Relaxed surfaces of Rb4Ag3Cl10 (I4/mmm)

Miller indices refer to the conventional cell with roughly a = 5.1 Å, c = 37.1 Å. A slab's termination, or an adsorbate's site, needn't be the most stable one. Unless it was free, the lattice is the bulk crystal's, which may come from another functional.

A (001) slab (3 Ag, 10 Cl and 4 Rb atoms), relaxed in RPBE:
17
Lattice="5.2964 0 0 0 5.2964 0 0 0 31.6702" pbc="T T F"
Cl 0 0 7.951
Rb 2.648 2.648 8.352
Ag 0 0 10.537
Cl 2.648 0 10.59
Cl 0 2.648 10.59
Cl 0 0 13.113
Rb 2.648 2.648 13.274
Ag 0 0 15.835
Cl 2.648 0 15.835
Cl 0 2.648 15.835
Rb 2.648 2.648 18.396
Cl 0 0 18.557
Ag 0 0 21.133
Cl 2.648 0 21.08
Cl 0 2.648 21.08
Rb 2.648 2.648 23.319
Cl 0 0 23.719

A (001) slab with O added as an adsorbate (6 Ag, 20 Cl, 1 O and 8 Rb atoms), relaxed in RPBE with the first 20 atoms held:
35
Lattice="5.2964 5.2964 0 -5.2964 5.2964 0 0 0 31.6702" pbc="T T F"
Cl 0 0 6.701
Cl 0 5.296 6.701
Rb -2.648 2.648 7.102
Rb 2.648 2.648 7.102
Ag 0 0 9.287
Cl 0 2.648 9.34
Cl -2.648 5.296 9.34
Ag 0 5.296 9.287
Cl 2.648 5.296 9.34
Cl 0 7.945 9.34
Cl 0 0 11.863
Cl 0 5.296 11.863
Rb -2.648 2.648 12.024
Rb 2.648 2.648 12.024
Ag 0 0 14.585
Cl 0 2.648 14.585
Cl -2.648 5.296 14.585
Ag 0 5.296 14.585
Cl 2.648 5.296 14.585
Cl 0 7.945 14.585
Rb -2.643 2.664 17.187
Rb 2.643 2.664 17.187
Cl 0 10.537 17.161
Cl 0 5.463 17.733
Cl 0 2.527 20.008
Ag 0 0.056 20.121
Cl -2.821 5.345 20.24
Cl 2.821 5.345 20.24
Ag 0 5.384 20.215
Cl 0 8.215 20.467
Rb -2.431 2.634 22.51
Rb 2.431 2.634 22.51
Cl 0 5.285 22.706
O 0 1.119 23.515
Cl 0 10.398 24.508

A (001) slab with O added as an adsorbate (6 Ag, 20 Cl, 1 O and 8 Rb atoms), relaxed in RPBE with the first 20 atoms held:
35
Lattice="5.2964 5.2964 0 -5.2964 5.2964 0 0 0 31.6702" pbc="T T F"
Cl 0 0 6.701
Cl 0 5.296 6.701
Rb -2.648 2.648 7.102
Rb 2.648 2.648 7.102
Ag 0 0 9.287
Cl 0 2.648 9.34
Cl -2.648 5.296 9.34
Ag 0 5.296 9.287
Cl 2.648 5.296 9.34
Cl 0 7.945 9.34
Cl 0 0 11.863
Cl 0 5.296 11.863
Rb -2.648 2.648 12.024
Rb 2.648 2.648 12.024
Ag 0 0 14.585
Cl 0 2.648 14.585
Cl -2.648 5.296 14.585
Ag 0 5.296 14.585
Cl 2.648 5.296 14.585
Cl 0 7.945 14.585
Rb -2.635 2.662 17.175
Rb 2.656 2.656 17.177
Cl 5.264 5.264 17.16
Cl 0.099 5.396 17.708
Ag 0.036 0.036 20.137
Cl 0.032 2.518 20.076
Cl -2.779 5.328 20.076
Ag 0.045 5.341 20.194
Cl 2.865 5.334 20.348
Cl 0.037 8.162 20.348
Rb -2.523 2.773 22.416
Rb 2.551 2.551 22.463
Cl -0.03 5.266 22.695
O 0.505 0.505 23.236
Cl 5.035 5.035 24.476

A (001) slab with O added as an adsorbate (6 Ag, 20 Cl, 1 O and 8 Rb atoms), relaxed in RPBE with the first 20 atoms held:
35
Lattice="5.2964 5.2964 0 -5.2964 5.2964 0 0 0 31.6702" pbc="T T F"
Cl 0 0 6.701
Cl 0 5.296 6.701
Rb -2.648 2.648 7.102
Rb 2.648 2.648 7.102
Ag 0 0 9.287
Cl 0 2.648 9.34
Cl -2.648 5.296 9.34
Ag 0 5.296 9.287
Cl 2.648 5.296 9.34
Cl 0 7.945 9.34
Cl 0 0 11.863
Cl 0 5.296 11.863
Rb -2.648 2.648 12.024
Rb 2.648 2.648 12.024
Ag 0 0 14.585
Cl 0 2.648 14.585
Cl -2.648 5.296 14.585
Ag 0 5.296 14.585
Cl 2.648 5.296 14.585
Cl 0 7.945 14.585
Cl 0 0 17.183
Rb -2.648 2.648 17.157
Rb 2.648 2.648 17.157
Cl 0 5.296 17.735
Ag 0 0 20.061
Ag 0 5.296 20.228
Cl 0 2.478 20.27
Cl -2.819 5.296 20.27
Cl 2.819 5.296 20.27
Cl 0 8.115 20.27
Rb -2.648 2.648 22.502
Rb 2.648 2.648 22.502
Cl 0 5.296 22.732
Cl 0 0 23.689
O 0 0 25.317

A (001) slab (6 Ag, 20 Cl and 8 Rb atoms), relaxed in RPBE with the first 20 atoms held:
34
Lattice="5.2964 5.2964 0 -5.2964 5.2964 0 0 0 31.6702" pbc="T T F"
Cl 0 0 6.701
Cl 0 5.296 6.701
Rb -2.648 2.648 7.102
Rb 2.648 2.648 7.102
Ag 0 0 9.287
Cl 0 2.648 9.34
Cl -2.648 5.296 9.34
Ag 0 5.296 9.287
Cl 2.648 5.296 9.34
Cl 0 7.945 9.34
Cl 0 0 11.863
Cl 0 5.296 11.863
Rb -2.648 2.648 12.024
Rb 2.648 2.648 12.024
Ag 0 0 14.585
Cl 0 2.648 14.585
Cl -2.648 5.296 14.585
Ag 0 5.296 14.585
Cl 2.648 5.296 14.585
Cl 0 7.945 14.585
Rb -2.648 2.648 17.145
Rb 2.648 2.648 17.145
Cl 0 0 17.312
Cl 0 5.296 17.281
Cl 0 2.659 19.835
Cl -2.637 5.296 19.835
Cl 2.637 5.296 19.835
Cl 0 7.933 19.835
Ag 0 0 19.89
Ag 0 5.296 19.897
Rb -2.648 2.648 22.09
Rb 2.648 2.648 22.09
Cl 0 0 22.472
Cl 0 5.296 22.511

A (001) slab with O2H added as an adsorbate (6 Ag, 20 Cl, 1 H, 2 O and 8 Rb atoms), relaxed in RPBE with the first 20 atoms held:
37
Lattice="5.2964 5.2964 0 -5.2964 5.2964 0 0 0 31.6702" pbc="T T F"
Cl 0 0 6.701
Cl 0 5.296 6.701
Rb -2.648 2.648 7.102
Rb 2.648 2.648 7.102
Ag 0 0 9.287
Cl 0 2.648 9.34
Cl -2.648 5.296 9.34
Ag 0 5.296 9.287
Cl 2.648 5.296 9.34
Cl 0 7.945 9.34
Cl 0 0 11.863
Cl 0 5.296 11.863
Rb -2.648 2.648 12.024
Rb 2.648 2.648 12.024
Ag 0 0 14.585
Cl 0 2.648 14.585
Cl -2.648 5.296 14.585
Ag 0 5.296 14.585
Cl 2.648 5.296 14.585
Cl 0 7.945 14.585
Cl 0 10.571 17.132
Rb -2.647 2.659 17.248
Rb 2.644 2.657 17.262
Cl -0.006 5.368 17.684
Ag -0.008 0.03 20.149
Cl -0.009 2.492 20.083
Cl -2.842 5.322 20.182
Ag -0.005 5.335 20.162
Cl 2.827 5.323 20.175
Cl -0.007 8.169 20.279
Rb -2.559 2.656 22.564
Cl -0.005 5.294 22.63
Rb 2.557 2.642 22.671
Cl 0.005 0.363 23.554
H 4.743 4.807 25.078
O -1.724 8.658 25.536
O -0.885 9.587 25.947

A (001) slab with O2H added as an adsorbate (6 Ag, 20 Cl, 1 H, 2 O and 8 Rb atoms), relaxed in RPBE with the first 20 atoms held:
37
Lattice="5.2964 5.2964 0 -5.2964 5.2964 0 0 0 31.6702" pbc="T T F"
Cl 0 0 6.701
Cl 0 5.296 6.701
Rb -2.648 2.648 7.102
Rb 2.648 2.648 7.102
Ag 0 0 9.287
Cl 0 2.648 9.34
Cl -2.648 5.296 9.34
Ag 0 5.296 9.287
Cl 2.648 5.296 9.34
Cl 0 7.945 9.34
Cl 0 0 11.863
Cl 0 5.296 11.863
Rb -2.648 2.648 12.024
Rb 2.648 2.648 12.024
Ag 0 0 14.585
Cl 0 2.648 14.585
Cl -2.648 5.296 14.585
Ag 0 5.296 14.585
Cl 2.648 5.296 14.585
Cl 0 7.945 14.585
Rb -2.64 2.659 17.16
Cl 5.221 5.294 17.226
Rb -2.643 7.934 17.155
Cl 0.091 5.3 17.309
Cl -2.807 5.294 19.77
Cl 0.085 2.819 19.985
Ag -5.245 5.311 19.972
Ag 0.034 5.304 19.954
Cl 0.046 7.781 19.996
Cl 2.886 5.335 20.138
Rb -2.563 8.009 22.22
Rb -2.604 2.682 22.254
Cl -0.353 5.277 22.553
Cl -5.036 5.24 22.924
H -3.436 5.492 24.146
O -1.656 4.866 24.443
O -2.609 5.8 24.663

A (001) slab with O2H added as an adsorbate (6 Ag, 20 Cl, 1 H, 2 O and 8 Rb atoms), relaxed in RPBE with the first 20 atoms held:
37
Lattice="5.2964 5.2964 0 -5.2964 5.2964 0 0 0 31.6702" pbc="T T F"
Cl 0 0 6.701
Cl 0 5.296 6.701
Rb -2.648 2.648 7.102
Rb 2.648 2.648 7.102
Ag 0 0 9.287
Cl 0 2.648 9.34
Cl -2.648 5.296 9.34
Ag 0 5.296 9.287
Cl 2.648 5.296 9.34
Cl 0 7.945 9.34
Cl 0 0 11.863
Cl 0 5.296 11.863
Rb -2.648 2.648 12.024
Rb 2.648 2.648 12.024
Ag 0 0 14.585
Cl 0 2.648 14.585
Cl -2.648 5.296 14.585
Ag 0 5.296 14.585
Cl 2.648 5.296 14.585
Cl 0 7.945 14.585
Rb -2.639 2.656 17.109
Rb -2.639 7.939 17.115
Cl 5.188 5.295 17.302
Cl 0.096 5.298 17.403
Cl -2.832 5.308 19.805
Cl 0.057 2.825 19.946
Ag -5.261 5.306 19.944
Ag 0.057 5.295 19.977
Cl 0.058 7.769 19.95
Cl 2.93 5.3 20.194
Rb -2.615 2.787 22.146
Rb -2.558 7.836 22.195
Cl -5.08 5.317 22.546
Cl -0.039 5.277 22.577
O -4.51 5.272 24.706
O -3.989 6.496 25.113
H 0.52 1.68 25.448

A (001) slab (6 Ag, 20 Cl and 8 Rb atoms), relaxed in RPBE with the first 20 atoms held:
34
Lattice="5.2964 5.2964 0 -5.2964 5.2964 0 0 0 31.6702" pbc="T T F"
Cl 0 0 6.701
Cl 0 5.296 6.701
Rb -2.648 2.648 7.102
Rb 2.648 2.648 7.102
Ag 0 0 9.287
Cl 0 2.648 9.34
Cl -2.648 5.296 9.34
Ag 0 5.296 9.287
Cl 2.648 5.296 9.34
Cl 0 7.945 9.34
Cl 0 0 11.863
Cl 0 5.296 11.863
Rb -2.648 2.648 12.024
Rb 2.648 2.648 12.024
Ag 0 0 14.585
Cl 0 2.648 14.585
Cl -2.648 5.296 14.585
Ag 0 5.296 14.585
Cl 2.648 5.296 14.585
Cl 0 7.945 14.585
Rb -2.644 2.645 17.089
Rb 2.644 2.646 17.09
Cl 0 5.3 17.293
Cl 5.296 5.295 17.29
Cl 0 2.459 19.846
Cl -2.458 5.299 19.845
Cl 2.457 5.299 19.847
Cl -0.001 8.141 19.842
Ag 0 0.004 19.899
Ag -0.001 5.301 19.907
Rb -2.651 2.657 22.107
Rb 2.651 2.657 22.109
Cl 0.001 0.013 22.517
Cl -0.001 5.303 22.529

A (001) slab with C added as an adsorbate (3 Ag, 1 C, 10 Cl and 4 Rb atoms), relaxed in RPBE with the first 12 atoms held:
18
Lattice="5.2964 0 0 0 5.2964 0 0 0 31.6702" pbc="T T F"
Cl 0 0 6.701
Rb 2.648 2.648 7.102
Ag 0 0 9.287
Cl 2.648 0 9.34
Cl 0 2.648 9.34
Cl 0 0 11.863
Rb 2.648 2.648 12.024
Ag 0 0 14.585
Cl 2.648 0 14.585
Cl 0 2.648 14.585
Rb 2.648 2.648 17.146
Cl 0 0 17.307
Cl 2.648 0 19.834
Cl 0 2.648 19.834
Ag 0 0 19.887
Rb 2.648 2.648 22.119
Cl 0 0 22.462
C 2.648 2.648 25.853

A (001) slab with C added as an adsorbate (3 Ag, 1 C, 10 Cl and 4 Rb atoms), relaxed in RPBE with the first 12 atoms held:
18
Lattice="5.2964 0 0 0 5.2964 0 0 0 31.6702" pbc="T T F"
Cl 0 0 6.701
Rb 2.648 2.648 7.102
Ag 0 0 9.287
Cl 2.648 0 9.34
Cl 0 2.648 9.34
Cl 0 0 11.863
Rb 2.648 2.648 12.024
Ag 0 0 14.585
Cl 2.648 0 14.585
Cl 0 2.648 14.585
Rb 2.648 2.648 17.146
Cl 0 0 17.307
Ag 0 4.714 19.761
Cl 2.648 4.412 20.522
Cl 0 1.652 23.16
Rb 2.648 4.507 23.806
C 0 2.749 24.641
Cl 0 1.703 26.089

A (001) slab (3 Ag, 10 Cl and 4 Rb atoms), relaxed in r2SCAN+rVV10:
17
Lattice="5.044 0 0 0 5.044 0 0 0 31.1486" pbc="T T F"
Cl 0 0 7.945
Rb 2.522 2.522 8.368
Ag 0 0 10.497
Cl 2.522 0 10.594
Cl 0 2.522 10.594
Cl 0 0 13.037
Rb 2.522 2.522 13.12
Ag 0 0 15.574
Cl 2.522 0 15.574
Cl 0 2.522 15.574
Rb 2.522 2.522 18.028
Cl 0 0 18.112
Cl 2.522 0 20.554
Cl 0 2.522 20.554
Ag 0 0 20.652
Rb 2.522 2.522 22.781
Cl 0 0 23.204

A (110) slab (9 Ag, 30 Cl and 12 Rb atoms), relaxed in r2SCAN+rVV10:
51
Lattice="7.1333 0 0 -3.5666 18.0774 0 0 0 26.5999" pbc="T T F"
Cl 5.259 0 8.058
Cl 5.358 5.063 8.057
Cl 1.792 13.014 8.057
Cl 0.219 2.598 9.488
Cl 3.786 15.479 9.488
Ag 7.038 0 9.639
Ag 0.002 5.037 9.657
Ag 3.569 13.041 9.657
Rb 3.794 2.459 9.785
Cl 0.145 7.508 9.828
Cl 3.712 10.57 9.828
Rb 0.227 15.618 9.785
Rb 3.744 7.265 9.902
Rb 0.177 10.812 9.902
Cl 1.677 0 11.298
Cl 1.733 4.943 11.362
Cl -1.834 13.135 11.362
Cl 5.266 0 11.592
Cl 5.255 4.871 11.598
Cl 1.688 13.207 11.598
Ag 3.376 0 13.3
Rb -0.119 2.42 13.3
Cl 3.272 2.485 13.3
Ag 3.419 5.038 13.3
Rb -0.069 7.133 13.3
Cl 3.384 7.647 13.3
Cl -0.183 10.431 13.3
Rb 3.498 10.945 13.3
Ag -0.148 13.039 13.3
Cl -0.295 15.593 13.3
Rb 3.448 15.658 13.3
Cl 5.266 0 15.008
Cl 5.255 4.871 15.001
Cl 1.688 13.207 15.001
Cl 1.733 4.943 15.238
Cl -1.834 13.135 15.238
Cl 1.677 0 15.302
Rb 3.744 7.265 16.698
Rb 0.177 10.812 16.698
Rb 3.794 2.459 16.815
Cl 0.145 7.508 16.772
Cl 3.712 10.57 16.772
Rb 0.227 15.618 16.815
Ag 0.002 5.037 16.943
Ag 3.569 13.041 16.943
Ag 7.038 0 16.961
Cl 0.219 2.598 17.112
Cl 3.786 15.479 17.112
Cl 5.259 0 18.542
Cl 5.358 5.063 18.543
Cl 1.792 13.014 18.543

A (219) slab (18 Ag, 60 Cl and 24 Rb atoms), relaxed in r2SCAN+rVV10 with the first 37 atoms held:
102
Lattice="11.2787 0 0 -3.3836 20.7324 0 0 0 28.7497" pbc="T T F"
Cl 9.023 5.501 12.163
Cl 0 2.761 12.408
Cl 2.256 0.021 12.653
Rb 7.895 11.269 12.805
Cl -1.128 8.738 12.932
Ag 4.511 8.829 12.881
Cl 1.128 18.068 12.867
Rb 1.128 6.017 13.167
Cl 3.384 15.189 13.191
Cl 3.384 3.313 13.391
Ag 9.023 3.313 13.391
Rb 5.639 0.61 13.616
Cl 0 12.17 13.592
Cl 2.256 9.29 13.916
Ag -1.128 18.53 13.901
Cl 4.511 18.621 13.851
Rb 6.767 16.09 13.978
Cl 4.511 6.605 14.13
Cl 6.767 3.866 14.375
Cl 9.023 1.126 14.62
Ag 0 9.933 14.848
Rb 3.384 12.373 14.772
Cl 7.895 19.173 14.834
Cl 5.639 9.843 14.899
Rb 7.895 7.121 15.134
Cl -1.128 16.293 15.157
Ag 4.511 4.418 15.358
Cl 10.151 4.418 15.358
Rb 1.128 1.714 15.583
Cl 6.767 13.275 15.559
Cl 0 19.725 15.817
Cl 9.023 10.395 15.883
Rb 2.256 17.194 15.945
Ag 5.639 19.635 15.868
Cl 0 7.71 16.097
Cl 2.256 4.97 16.342
Cl 4.511 2.23 16.587
Cl 6.829 15.238 8.145
Cl 6.938 3.224 8.321
Cl 8.978 0.534 8.549
Rb 8.914 12.819 8.625
Cl 0.792 12.375 8.798
Ag 1.247 14.653 9.073
Cl -1.104 15.928 9.056
Ag 6.855 1.105 9.374
Rb 10.298 3.547 9.358
Cl 1.194 0.894 9.554
Cl 2.418 16.621 9.638
Cl 8.939 9.727 9.714
Cl -0.306 6.897 9.821
Rb 0.069 19.157 9.873
Ag 7.93 16.372 9.958
Cl 4.678 1.562 10.238
Cl 2.266 4.274 10.259
Rb 4.762 14.068 10.421
Cl 3.373 19.764 10.573
Rb 1.089 9.886 10.822
Ag 8.95 7.584 10.858
Cl 5.798 17.142 10.886
Cl 3.419 7.623 11.049
Rb 5.466 4.868 11.148
Ag 2.308 2.13 11.377
Cl 7.974 14.061 11.53
Cl 7.888 2.243 11.573
Rb 6.723 20.339 11.674
Cl 4.536 11.127 11.803
Cl -2.292 17.616 11.767
Cl 6.825 8.073 11.853
Ag 3.427 17.461 11.868
Rb -0.113 15.083 12.28
Rb -1.015 13.38 16.475
Rb 3.395 8.192 16.923
Ag 6.725 10.995 16.897
Cl 3.341 20.388 16.894
Cl 1.168 10.863 16.978
Cl 5.623 17.34 16.951
Cl 2.189 14.404 17.227
Cl 5.526 5.572 17.266
Ag 0.073 5.599 17.409
Rb 8.109 2.87 17.618
Cl 10.123 0.114 17.703
Ag 4.596 0.125 17.893
Cl 4.359 11.313 17.879
Rb -2.227 18.554 17.91
Cl 6.788 8.647 18.158
Cl 9.113 6.131 18.341
Rb 5.396 14.393 18.337
Cl 0.066 3.417 18.49
Ag 2.224 12.095 18.797
Cl 2.559 0.775 18.93
Rb -1.134 9.259 18.867
Cl 1.243 18.706 19.024
Cl 7.743 11.817 19.135
Cl 1.386 6.906 19.215
Ag 6.763 6.517 19.268
Rb 3.21 4.036 19.362
Cl -0.022 12.529 19.701
Ag 8.899 13.794 19.686
Cl -1.926 16.075 19.947
Rb 1.232 15.631 20.129
Cl 6.386 4.526 20.483
Cl 3.328 13.22 20.618

A (114) slab (12 Ag, 40 Cl and 16 Rb atoms), relaxed in r2SCAN+rVV10 with the first 26 atoms held:
68
Lattice="7.1333 0 0 3.5666 19.4339 0 0 0 29.1707" pbc="T T F"
Rb 3.567 6.72 12.26
Cl 7.133 7.092 12.407
Cl 5.35 12.861 12.767
Cl 8.917 12.861 12.767
Ag 7.133 18.125 12.927
Cl 1.783 3.955 13.086
Cl 5.35 3.955 13.086
Cl 3.567 9.723 13.446
Rb 7.133 10.096 13.593
Cl 3.567 1.025 13.847
Rb 7.133 0.986 13.832
Ag 3.567 12.11 14.387
Cl 5.35 17.47 14.585
Cl 8.917 17.47 14.585
Ag 3.567 3.397 14.783
Cl 3.567 14.482 15.323
Rb 7.133 14.52 15.339
Rb 7.133 5.411 15.578
Cl 3.567 5.783 15.725
Cl 5.35 11.552 16.084
Cl 8.917 11.552 16.084
Ag 3.567 16.816 16.244
Cl 1.783 2.645 16.404
Cl 5.35 2.645 16.404
Cl 7.133 8.414 16.763
Rb 3.567 8.787 16.91
Cl 5.315 0.575 8.104
Cl 4.029 8.88 8.315
Cl 3.734 17.274 8.615
Ag 3.377 6.682 8.812
Rb 7.324 16.914 8.903
Rb 7.063 7.96 9.149
Ag 0.007 0.035 9.5
Cl 1.776 5.064 9.524
Cl 5.432 14.099 9.52
Cl 8.95 14.111 9.557
Cl 5.301 5.254 9.73
Rb 3.602 11.439 10.296
Cl 7.139 2.241 10.44
Cl 7.218 10.812 10.404
Rb 3.696 2.34 10.597
Cl 5.384 18.947 10.979
Ag 7.16 13.369 11.061
Ag 7.141 4.676 11.393
Cl 8.883 18.732 11.402
Rb 3.603 15.792 11.884
Cl 7.094 15.825 12.075
Cl 3.527 19.116 17.096
Rb 7.17 19.148 17.286
Ag 7.141 10.83 17.778
Cl 5.316 16.208 17.769
Ag 7.16 2.137 18.109
Cl 8.95 15.993 18.192
Rb 3.696 13.167 18.573
Cl 7.139 13.265 18.731
Cl 7.218 4.694 18.767
Rb 3.602 4.067 18.875
Cl 5.301 10.252 19.44
Cl 1.817 1.395 19.614
Cl 8.909 10.442 19.647
Cl 5.432 1.407 19.65
Ag 7.141 15.471 19.671
Rb 7.063 7.547 20.022
Rb 3.758 18.026 20.268
Ag 3.377 8.825 20.359
Cl 7.3 17.667 20.556
Cl 4.029 6.626 20.855
Cl 5.315 14.932 21.067

A (213) slab (15 Ag, 50 Cl and 20 Rb atoms), relaxed in r2SCAN+rVV10 with the first 31 atoms held:
85
Lattice="11.2787 0 0 -1.1279 18.3913 0 0 0 26.7891" pbc="T T F"
Cl 7.895 5.7 11.473
Ag 2.256 5.803 11.454
Cl 5.639 11.312 11.57
Rb 9.023 16.589 11.73
Cl 2.256 3.296 11.923
Rb 5.639 8.138 12.164
Cl 3.384 14.143 12.187
Ag 2.256 0.83 12.384
Cl 7.895 0.83 12.384
Cl 0 5.908 12.581
Rb 9.023 11.913 12.605
Cl 1.128 16.755 12.846
Rb 5.639 3.463 13.039
Cl 9.023 8.739 13.199
Ag 1.128 14.249 13.315
Cl 6.767 14.351 13.296
Cl 0 1.038 13.493
Cl 3.384 6.115 13.69
Ag 9.023 6.218 13.671
Cl 1.128 11.727 13.787
Rb 4.511 17.004 13.947
Cl 9.023 3.711 14.14
Rb 1.128 8.553 14.381
Cl 10.151 14.558 14.405
Cl 3.384 1.245 14.602
Ag 9.023 1.245 14.602
Cl 6.767 6.323 14.799
Rb 4.511 12.328 14.822
Cl 7.895 17.17 15.063
Rb 1.128 3.878 15.256
Cl 4.511 9.154 15.416
Cl -0.319 15.391 7.767
Cl 5.379 0.132 8.076
Cl 8.836 5.205 8.077
Ag 9.695 17.294 8.486
Rb 6.774 11.143 8.552
Rb 3.399 2.661 8.899
Cl 6.774 7.871 8.856
Cl 4.313 13.342 8.873
Ag 10.237 13.327 8.863
Cl 9.091 0.437 9.028
Ag 6.727 5.449 9.118
Cl 1.157 5.24 9.313
Cl 10.098 10.944 9.351
Cl 6.661 3.055 9.526
Rb 2.506 16.188 9.63
Cl 7.891 13.862 9.924
Rb 10.183 7.642 9.954
Cl 1.196 0.304 10.095
Ag 6.743 0.477 10.097
Cl 4.575 5.568 10.195
Rb 2.248 11.465 10.612
Rb 10.103 3.157 10.777
Cl 5.648 16.387 10.754
Ag 5.603 13.874 11.021
Cl 0.099 13.97 11.108
Cl 2.253 8.339 11.192
Cl 4.561 0.678 11.386
Cl 2.233 14.827 15.378
Ag 7.835 14.654 15.547
Cl 7.865 12.122 15.784
Cl 6.667 1.413 15.925
Cl 10.06 6.57 15.863
Ag 4.574 6.581 15.973
Rb 0.033 17.455 16.278
Cl 4.609 4.055 16.414
Rb 7.876 9.017 16.355
Cl 10.052 1.644 16.842
Cl 5.501 14.946 16.755
Ag 4.483 1.614 16.95
Cl 2.324 6.673 17.035
Rb -0.024 12.841 16.991
Rb 7.942 4.368 17.283
Cl 0.122 9.554 17.557
Cl 3.499 17.545 17.581
Cl 8.964 15.165 17.676
Ag 3.34 15.071 17.82
Cl 2.353 1.825 17.93
Cl 3.263 12.602 18.014
Cl 5.872 7.109 18.109
Ag -0.051 7.214 18.066
Rb 6.903 17.65 18.065
Rb 3.426 9.365 18.437
Cl 1.208 15.332 18.817
Cl 10.701 5.132 18.963

A (101) slab (18 Ag, 60 Cl and 24 Rb atoms), relaxed in r2SCAN+rVV10:
102
Lattice="5.044 0 0 0 36.5049 0 0 0 30.8868" pbc="T T F"
Cl 2.522 36.422 7.884
Ag 0 0.284 8.007
Cl 0 2.835 8.158
Cl 2.522 21.177 8.254
Cl 2.522 5.116 8.661
Ag 0 5.161 8.715
Cl 0 23.435 8.652
Ag 2.522 23.47 8.718
Cl 2.522 25.779 9.32
Cl 0 7.476 9.372
Cl 2.522 12.948 9.61
Cl 0 31.282 9.64
Rb 0 10.669 9.754
Rb 2.522 28.991 9.756
Cl 2.522 17.863 10.335
Rb 2.522 33.762 10.346
Rb 0 15.44 10.351
Cl 0 36.114 10.498
Rb 0 20.416 10.593
Rb 2.522 2.127 10.669
Cl 0 4.423 11.338
Cl 2.522 22.795 11.344
Rb 2.522 6.704 11.602
Rb 0 25.013 11.604
Cl 2.522 9.949 11.916
Cl 0 28.234 11.9
Ag 2.522 12.544 12.138
Ag 0 30.832 12.162
Cl 0 12.655 12.28
Cl 2.522 30.949 12.305
Cl 2.522 15.075 12.59
Cl 0 33.352 12.68
Ag 2.522 17.583 12.834
Cl 0 17.596 12.91
Ag 0 35.804 13.042
Cl 2.522 35.819 13.059
Cl 2.522 20.035 13.312
Cl 0 1.728 13.451
Cl 2.522 4.141 13.786
Ag 0 4.257 13.788
Cl 0 22.428 13.763
Ag 2.522 22.536 13.771
Cl 0 6.821 14.118
Cl 2.522 25.084 14.157
Rb 0 10.022 14.418
Rb 2.522 28.295 14.405
Cl 2.522 12.289 14.665
Cl 0 30.561 14.694
Rb 0 14.797 15.044
Rb 2.522 33.036 15.151
Cl 2.522 17.231 15.331
Cl 0 35.436 15.556
Rb 0 19.63 15.736
Rb 2.522 1.365 15.843
Cl 0 3.872 16.221
Cl 2.522 22.106 16.193
Rb 2.522 6.139 16.468
Rb 0 24.371 16.482
Cl 0 27.582 16.73
Cl 2.522 9.34 16.769
Ag 2.522 11.905 17.099
Cl 0 12.021 17.101
Ag 0 30.13 17.116
Cl 2.522 30.238 17.123
Cl 2.522 14.433 17.436
Cl 0 32.632 17.575
Cl 0 16.848 17.828
Ag 2.522 16.863 17.845
Cl 2.522 35.071 17.977
Ag 0 35.084 18.053
Cl 2.522 19.314 18.206
Cl 0 1.087 18.297
Cl 2.522 3.507 18.606
Cl 0 21.718 18.582
Ag 0 3.618 18.749
Ag 2.522 21.835 18.725
Cl 0 6.212 18.97
Cl 2.522 24.432 18.986
Rb 0 9.457 19.285
Rb 2.522 27.654 19.283
Cl 2.522 11.739 19.549
Cl 0 29.872 19.543
Rb 0 14.035 20.218
Rb 2.522 32.251 20.294
Cl 2.522 16.553 20.389
Rb 2.522 0.722 20.536
Rb 0 18.905 20.541
Cl 0 34.803 20.552
Rb 2.522 5.493 21.133
Rb 0 23.675 21.131
Cl 2.522 21.385 21.247
Cl 0 3.214 21.277
Cl 2.522 8.686 21.515
Cl 0 26.887 21.566
Cl 0 11.046 22.226
Ag 2.522 11 22.172
Ag 0 29.196 22.168
Cl 2.522 29.232 22.235
Cl 0 31.489 22.633
Cl 2.522 13.327 22.729
Ag 2.522 15.878 22.88
Cl 0 16.245 23.003

A (101) slab (9 Ag, 30 Cl and 12 Rb atoms), relaxed in r2SCAN+rVV10 with the first 23 atoms held:
51
Lattice="5.044 0 0 -2.522 18.2525 0 0 0 30.5401" pbc="T T F"
Ag 2.522 12.545 12.247
Cl 0 12.648 12.261
Cl 2.522 15.071 12.599
Cl 0 17.556 12.946
Ag 2.522 17.556 12.946
Cl 0 1.788 13.292
Cl 2.522 4.211 13.63
Ag 0 4.314 13.645
Cl 0 6.854 13.999
Rb 0 10.052 14.445
Cl 2.522 12.3 14.759
Rb 0 14.763 15.102
Cl 2.522 17.207 15.443
Rb 2.522 1.398 15.784
Cl 0 3.862 16.128
Rb 2.522 6.109 16.442
Cl 2.522 9.307 16.888
Ag 2.522 11.848 17.242
Cl 0 11.951 17.257
Cl 2.522 14.374 17.595
Cl 0 16.859 17.941
Ag 2.522 16.859 17.941
Cl 0 1.091 18.288
Cl 0 18.2 7.823
Ag 0 0.308 7.942
Cl 0 2.858 8.047
Cl 2.522 5.148 8.526
Ag 0 5.193 8.579
Cl 0 7.517 9.216
Cl 2.522 12.947 9.686
Rb 0 10.681 9.76
Rb 0 15.46 10.285
Cl 2.522 17.826 10.41
Rb 2.522 2.156 10.581
Cl 0 4.484 11.189
Rb 2.522 6.751 11.467
Cl 2.522 9.96 11.971
Cl 2.522 3.509 18.551
Ag 0 3.622 18.679
Cl 0 6.212 18.929
Rb 0 9.416 19.415
Cl 2.522 11.656 19.675
Rb 0 14.034 20.315
Rb 2.522 0.732 20.506
Cl 2.522 16.567 20.464
Rb 2.522 5.487 21.096
Cl 0 3.224 21.22
Cl 2.522 8.673 21.707
Ag 2.522 10.993 22.286
Cl 0 11.03 22.351
Cl 2.522 13.29 22.725
